Relaxed structures: CsSnFBr2

One point defect at a time was put into CsSnFBr2: Br vacancy (site 1 of 2); Cs vacancy; Br interstitial. The perfect cell has 30 atoms. Its lattice was held, and the atoms relaxed.

CsSnFBr2 (P-1), relaxed in HSE06:
{"group": "P-1", "cell": {"a": 4.469, "b": 8.741, "c": 8.883, "alpha": 107.23, "beta": 90.0, "gamma": 90.0}, "sites": [["Br", "2i", 0.2499, 0.2048, 0.014], ["Br", "2i", 0.2499, 0.3956, 0.6556], ["Cs", "2i", 0.2501, 0.854, 0.6642], ["F", "2i", 0.2499, 0.8946, 0.31], ["Sn", "2i", 0.2498, 0.6734, 0.1487]]}

CsSnFBr2 (started in P-1), relaxed in PBEsol (doubtful: it relaxed to a cell whose proportions differ from the given one's by over 8%):
{"group": "P2_1/m", "cell": {"a": 8.468, "b": 4.372, "c": 8.624, "beta": 108.11}, "sites": [["Br", "2e", 0.2018, 0.75, 0.0213], ["Br", "2e", 0.4095, 0.75, 0.6641], ["Cs", "2e", 0.146, 0.25, 0.3432], ["F", "2e", 0.1069, 0.25, 0.6892], ["Sn", "2e", 0.337, 0.25, 0.865]]}

CsSnFBr2 (P-1), relaxed in r2SCAN:
{"group": "P-1", "cell": {"a": 4.428, "b": 8.607, "c": 8.76, "alpha": 73.0, "beta": 90.0, "gamma": 90.0}, "sites": [["Br", "2i", 0.25, 0.1989, 0.9834], ["Br", "2i", 0.25, 0.4014, 0.3423], ["Cs", "2i", 0.25, 0.8543, 0.3412], ["F", "2i", 0.25, 0.892, 0.6915], ["Sn", "2i", 0.2499, 0.6693, 0.8583]]}

A neutral Br vacancy (site 1 of 2) in CsSnFBr2 (P-1), 30-atom cell, spin-polarized, relaxed in HSE06:
29
Lattice="8.7414 -4.469 0.0213 -2.6525 4.469 8.4778 -8.7414 -8.9381 -0.0213" pbc="T T T"
Br -6.974 -7.869 0.115
Br 1.753 -3.45 0.09
Br 1.828 -8 0.165
Sn -3.233 -3.358 1.308
Sn 5.44 -3.173 1.257
Sn -3.368 -7.069 1.399
F 6.957 -3.345 2.629
F -1.735 -3.47 2.701
Cs 0.061 -9.963 2.836
F -1.849 -7.48 2.753
Cs 0.35 -1.153 2.826
Cs 0.514 -5.605 2.853
Br 4.378 -1.205 2.917
Br 4.374 -5.854 2.992
Br -6.947 -3.512 5.451
Br 1.748 -3.46 5.549
Br 1.721 1.051 5.478
Cs -3.026 1.076 5.572
Cs -3.031 -7.892 5.656
Cs -2.952 -3.418 5.691
F -9.639 -5.513 5.844
F -0.886 -1.103 5.838
F -0.86 -5.602 5.867
Sn 0.658 -5.476 7.221
Sn -8.099 -5.393 7.204
Sn 0.638 -0.93 7.193
Br -4.457 -5.814 8.263
Br -4.242 -1.193 8.294
Br 4.303 -1.371 8.39

A neutral Br vacancy (site 1 of 2) in CsSnFBr2 (P-1), 30-atom cell, spin-polarized, relaxed in PBEsol (doubtful: it relaxed to a cell whose proportions differ from the given one's by over 8%):
29
Lattice="8.4674 -4.3715 -0.0469 -2.635 4.3715 8.2118 -8.4674 -8.743 0.0469" pbc="T T T"
Br 1.646 -3.284 0.147
Br 1.724 -7.722 0.173
Br -6.782 -7.573 0.259
Sn 5.257 -3.278 1.063
Sn -3.266 -7.341 1.212
Sn -3.212 -3.55 1.183
F 6.732 -3.282 2.512
F -1.765 -7.44 2.643
F -1.718 -3.477 2.615
Br -4.318 -9.724 2.747
Br 4.181 -5.594 2.7
Cs 0.129 -9.774 2.803
Cs 0.474 -5.475 2.797
Cs 0.288 -1.124 2.777
Br -6.786 -7.612 5.434
Br -6.717 -3.336 5.425
Cs -2.918 -3.309 5.422
Br 1.725 -3.271 5.406
Cs -2.985 1.11 5.371
Cs -2.987 -7.657 5.484
F -0.89 -5.493 5.642
F -0.917 -1.114 5.646
F -9.406 -5.42 5.723
Sn 0.608 -5.482 7.055
Sn -7.882 -5.445 7.136
Sn 0.593 -1.083 7.063
Br -4.39 -5.458 8.027
Br -4.168 -1.121 7.987
Br 4.11 -1.096 7.995

A neutral Br vacancy (site 1 of 2) in CsSnFBr2 (P-1), 30-atom cell, spin-polarized, relaxed in r2SCAN:
29
Lattice="8.6069 -4.4284 0.0363 -2.5968 4.4284 8.3664 -8.6069 -8.8569 -0.0363" pbc="T T T"
Br -6.937 -7.771 0.125
Br 1.67 -3.4 0.117
Br 1.735 -7.905 0.164
Sn -3.197 -3.344 1.242
Sn 5.357 -3.143 1.19
Sn -3.328 -7.036 1.365
F -1.7 -3.444 2.64
F 6.853 -3.322 2.585
F -1.8 -7.451 2.706
Cs 0.092 -9.887 2.841
Cs 0.511 -5.562 2.845
Cs 0.339 -1.15 2.831
Br 4.298 -5.754 2.932
Br 4.279 -1.179 2.873
Br -6.797 -3.461 5.397
Br 1.724 1.069 5.437
Cs -2.989 -7.819 5.549
Br 1.774 -3.409 5.497
Cs -2.946 1.066 5.462
Cs -2.905 -3.409 5.55
F -0.824 -5.575 5.769
F -9.476 -5.477 5.778
F -0.856 -1.123 5.782
Sn 0.663 -5.456 7.159
Sn -7.958 -5.369 7.165
Sn 0.648 -0.962 7.164
Br -4.337 -5.68 8.147
Br -4.141 -1.184 8.167
Br 4.299 -1.325 8.26

A neutral Cs vacancy in CsSnFBr2 (P-1), 30-atom cell, spin-polarized, relaxed in HSE06:
29
Lattice="8.7414 -4.469 0.0213 -2.6525 4.469 8.4778 -8.7414 -8.9381 -0.0213" pbc="T T T"
Br -1.662 -10.054 -0.002
Br -6.96 -7.774 0.043
Br 1.903 -7.578 0.016
Br 1.855 -3.674 0.081
Sn -3.224 -7.818 1.222
Sn 5.532 -3.27 1.244
Sn -3.238 -3.348 1.31
F -1.693 -3.359 2.645
F -1.848 -7.719 2.68
F 6.883 -3.42 2.728
Br -4.485 -10.035 2.845
Cs 0.34 -0.931 2.796
Cs 0.356 -5.752 2.862
Br 4.324 -5.711 2.938
Br -4.397 -5.516 2.855
Cs -3.001 -7.855 5.518
Cs -3.035 1.179 5.543
Br -7.035 -3.392 5.632
Cs -3.041 -3.408 5.595
Br 1.734 -3.111 5.612
F -0.954 -1.109 5.744
Br 1.75 0.879 5.722
F -0.835 -5.597 5.879
F -9.735 -5.585 6.022
Sn 0.519 -1.125 7.093
Sn 0.639 -5.691 7.277
Sn -8.153 -5.46 7.25
Br -4.387 -1.206 8.288
Br 4.345 -1.045 8.337

A neutral Cs vacancy in CsSnFBr2 (P-1), 30-atom cell, spin-polarized, relaxed in PBEsol (doubtful: it relaxed to a cell whose proportions differ from the given one's by over 8%):
29
Lattice="8.4674 -4.3715 -0.0469 -2.635 4.3715 8.2118 -8.4674 -8.743 0.0469" pbc="T T T"
Br 1.833 -7.426 0.058
Br 1.799 -3.536 0.127
Br -6.791 -7.617 0.18
Sn -3.179 -7.661 1.137
Sn 5.268 -3.161 1.107
Sn -3.23 -3.354 1.215
F -1.813 -7.546 2.628
F -1.684 -3.315 2.583
F 6.662 -3.339 2.572
Br 4.102 -5.514 2.732
Cs 0.262 -0.976 2.686
Br -4.447 -9.805 2.779
Cs 0.332 -5.613 2.825
Br -4.421 -5.444 2.779
Cs -2.933 -7.665 5.364
Cs -2.974 -3.322 5.393
Br 1.733 -3.136 5.418
Cs -2.935 1.138 5.356
Br -6.761 -3.303 5.529
F -0.913 -1.094 5.53
Br 1.709 0.967 5.479
F -0.861 -5.462 5.689
F -9.466 -5.474 5.896
Sn 0.582 -1.096 6.899
Sn 0.613 -5.555 7.123
Sn -7.885 -5.374 7.16
Br 3.986 -1.073 7.903
Br -4.272 -1.134 8.017
Br -4.172 -5.421 8.204

A neutral Cs vacancy in CsSnFBr2 (P-1), 30-atom cell, spin-polarized, relaxed in r2SCAN:
29
Lattice="8.6069 -4.4284 0.0363 -2.5968 4.4284 8.3664 -8.6069 -8.8569 -0.0363" pbc="T T T"
Br -1.549 -9.945 -0.007
Br 1.811 -7.522 0.046
Br -6.917 -7.7 0.067
Br 1.768 -3.611 0.111
Sn -3.175 -7.765 1.157
Sn -3.217 -3.344 1.239
Sn 5.44 -3.243 1.192
F -1.81 -7.659 2.625
F -1.689 -3.333 2.597
F 6.796 -3.39 2.671
Br -4.431 -9.942 2.802
Br -4.373 -5.489 2.814
Cs 0.335 -0.976 2.774
Cs 0.344 -5.664 2.885
Br 4.225 -5.612 2.891
Cs -2.931 -7.776 5.432
Cs -2.957 1.168 5.44
Br -6.89 -3.363 5.543
Cs -2.986 -3.374 5.489
Br 1.756 -3.1 5.547
Br 1.753 0.907 5.64
F -0.918 -1.105 5.677
F -0.814 -5.536 5.824
F -9.553 -5.544 5.941
Sn 0.543 -1.113 7.045
Sn 0.644 -5.645 7.244
Sn -7.991 -5.418 7.195
Br -4.253 -1.157 8.172
Br 4.315 -1.066 8.201

A neutral Br interstitial in CsSnFBr2 (P-1), 30-atom cell, spin-polarized, relaxed in HSE06:
31
Lattice="8.7414 -4.469 0.0213 -2.6525 4.469 8.4778 -8.7414 -8.9381 -0.0213" pbc="T T T"
Br 1.823 -8.136 0.266
Br -7.401 -7.606 0.279
Br 1.844 -3.326 0.266
Sn -3.09 -7.789 0.99
Sn 5.601 -3.536 1.19
Sn -3.204 -3.518 1.271
F -1.59 -7.615 2.368
F 7.135 -3.479 2.54
Br -3.705 -9.992 2.629
F -1.707 -3.435 2.671
Cs 0.522 -5.585 2.826
Cs 0.293 -1.199 2.769
Br 4.44 -5.421 2.92
Cs 0.124 -9.952 2.969
Br -4.387 -5.452 2.972
Br 2.88 -1.351 4.997
Cs -3.269 -7.804 5.573
Cs -2.87 -3.208 5.568
Br -7.301 -3.259 5.736
F -0.535 -1.174 5.676
Cs -2.816 1.116 5.652
Br -7.199 -7.32 5.762
F -1.209 -5.68 6.004
Br 1.652 -4.078 6.06
F -9.854 -5.468 6.151
Sn 1.073 -1.07 6.947
Sn 0.206 -5.799 7.41
Sn -8.33 -5.535 7.516
Br -4.368 -5.268 8.059
Br -4.21 -0.974 8.322
Br 4.448 -1.21 8.376

A neutral Br interstitial in CsSnFBr2 (P-1), 30-atom cell, spin-polarized, relaxed in PBEsol (doubtful: it relaxed to a cell whose proportions differ from the given one's by over 8%):
31
Lattice="8.4674 -4.3715 -0.0469 -2.635 4.3715 8.2118 -8.4674 -8.743 0.0469" pbc="T T T"
Br 1.764 -7.847 0.235
Br -7.272 -7.572 0.284
Br 1.821 -3.286 0.254
Sn -3.087 -7.436 0.899
Sn 5.344 -3.278 0.997
Sn -3.107 -3.292 1.185
Br -4.113 -9.623 2.334
F -1.692 -7.461 2.417
F 6.783 -3.2 2.48
Br 4.232 -5.376 2.727
F -1.661 -3.312 2.676
Cs 0.162 -9.684 2.85
Br -4.385 -5.439 2.76
Cs 0.253 -1.068 2.776
Cs 0.474 -5.424 2.898
Br 2.803 -1.464 4.899
Cs -3.176 -7.647 5.286
Cs -2.898 -3.238 5.416
Cs -2.725 1.025 5.438
Br -6.869 -3.272 5.513
Br -6.943 -7.274 5.579
F -0.637 -1.232 5.585
F -1.078 -5.591 5.774
F -9.574 -5.337 5.8
Br 1.796 -4.02 5.994
Sn 0.937 -1.099 6.914
Sn -8.066 -5.355 7.232
Sn 0.272 -5.743 7.297
Br -4.314 -5.29 7.898
Br 4.309 -1.16 8.069
Br -3.973 -0.984 8.131

A neutral Br interstitial in CsSnFBr2 (P-1), 30-atom cell, spin-polarized, relaxed in r2SCAN:
31
Lattice="8.6069 -4.4284 0.0363 -2.5968 4.4284 8.3664 -8.6069 -8.8569 -0.0363" pbc="T T T"
Br 1.753 -7.991 0.244
Br -7.383 -7.548 0.243
Br 1.807 -3.341 0.272
Sn -3.124 -7.663 0.933
Sn 5.558 -3.496 1.113
Sn -3.138 -3.436 1.199
F -1.7 -7.534 2.397
Br -3.797 -9.949 2.488
F 7.042 -3.424 2.521
F -1.678 -3.393 2.644
Cs 0.386 -1.175 2.825
Cs 0.095 -9.813 2.935
Cs 0.474 -5.536 2.868
Br -4.414 -5.393 2.9
Br 4.349 -5.366 2.85
Br 2.938 -1.341 5.069
Cs -3.186 -7.702 5.424
Cs -2.835 -3.176 5.455
Cs -2.699 1.064 5.518
Br -7.112 -7.271 5.632
Br -7.106 -3.269 5.618
F -0.503 -1.209 5.681
F -1.123 -5.617 5.903
F -9.715 -5.386 6.008
Br 1.732 -4.057 6.008
Sn 1.065 -1.077 6.993
Sn 0.248 -5.753 7.366
Sn -8.196 -5.464 7.385
Br -4.28 -5.198 7.946
Br -4.078 -1.02 8.222
Br 4.543 -1.283 8.327
